Relaxed crystal structures

TmZnGa (P63mc), relaxed in r2SCAN:
{"group": "P6_3mc", "cell": {"a": 4.338, "c": 7.005}, "sites": [["Tm", "2a", 0, 0, 0.25], ["Zn", "2b", "1/3", "2/3", 0.0412], ["Ga", "2b", "1/3", "2/3", 0.4651]]}

TmGaSi (I41md), relaxed in r2SCAN:
{"group": "I4_1md", "cell": {"a": 4.019, "c": 14.044}, "sites": [["Tm", "4a", 0, 0, 0], ["Ga", "4a", 0, 0, 0.4167], ["Si", "4a", 0, 0, 0.582]]}

TmGaAl (P-6m2), relaxed in r2SCAN:
{"group": "P-6m2", "cell": {"a": 4.381, "c": 3.522}, "sites": [["Tm", "1a", 0, 0, 0], ["Ga", "1d", "1/3", "2/3", 0.5], ["Al", "1f", "2/3", "1/3", 0.5]]}

LuGaAl (P-6m2), no spin, relaxed in r2SCAN:
{"group": "P-6m2", "cell": {"a": 4.384, "c": 3.43}, "sites": [["Lu", "1a", 0, 0, 0], ["Ga", "1d", "1/3", "2/3", 0.5], ["Al", "1f", "2/3", "1/3", 0.5]]}

TmGa2Te3 (Immm), relaxed in r2SCAN:
{"group": "Immm", "cell": {"a": 4.315, "b": 13.471, "c": 5.936}, "sites": [["Tm", "2a", 0, 0, 0], ["Ga", "4g", 0, 0.3389, 0], ["Te", "2c", 0.5, 0.5, 0], ["Te", "4h", 0, 0.3386, 0.5]]}

Tm2GaAs2 (P4/nmm), relaxed in r2SCAN:
{"group": "P4/nmm", "origin": 2, "cell": {"a": 3.995, "c": 13.887}, "sites": [["Ga", "2a", 0.75, 0.25, 0], ["Tm", "2c", 0.25, 0.25, 0.1927], ["As", "2c", 0.25, 0.25, 0.3968], ["Tm", "2c", 0.25, 0.25, 0.6025], ["As", "2c", 0.25, 0.25, 0.8097]]}

Tm2GaAs2 (P4/nmm), no spin, relaxed in r2SCAN:
{"group": "P4/nmm", "origin": 2, "cell": {"a": 4.02, "c": 13.968}, "sites": [["Ga", "2c", 0.25, 0.25, 0.9804], ["Tm", "2c", 0.25, 0.25, 0.1929], ["As", "2c", 0.25, 0.25, 0.3966], ["Tm", "2c", 0.25, 0.25, 0.6], ["As", "2c", 0.25, 0.25, 0.8042]]}

TmGaAs (Cmcm), no spin, relaxed in r2SCAN:
{"group": "Cmcm", "cell": {"a": 4.006, "b": 32.843, "c": 4.006}, "sites": [["Ga", "4c", 0, 0.0397, 0.25], ["As", "4c", 0, 0.1191, 0.25], ["Tm", "4c", 0, 0.2069, 0.25], ["As", "4c", 0, 0.2937, 0.25], ["Tm", "4c", 0, 0.3799, 0.25], ["Ga", "4c", 0, 0.4724, 0.25]]}

TmGaAl (P-6m2), relaxed in PBEsol:
{"group": "P-6m2", "cell": {"a": 4.39, "c": 3.434}, "sites": [["Tm", "1a", 0, 0, 0], ["Ga", "1d", "1/3", "2/3", 0.5], ["Al", "1f", "2/3", "1/3", 0.5]]}

Tm2GaSi3 (Imm2), relaxed in r2SCAN:
{"group": "Imm2", "cell": {"a": 3.985, "b": 4.1, "c": 13.778}, "sites": [["Tm", "2a", 0, 0, 0], ["Tm", "2b", 0, 0.5, 0.2382], ["Ga", "2a", 0, 0, 0.4112], ["Si", "2a", 0, 0, 0.5802], ["Si", "2b", 0, 0.5, 0.6576], ["Si", "2b", 0, 0.5, 0.8234]]}

TmGaSi (P-6m2), relaxed in r2SCAN:
{"group": "P-6m2", "cell": {"a": 4.073, "c": 3.914}, "sites": [["Tm", "1a", 0, 0, 0], ["Ga", "1d", "1/3", "2/3", 0.5], ["Si", "1f", "2/3", "1/3", 0.5]]}
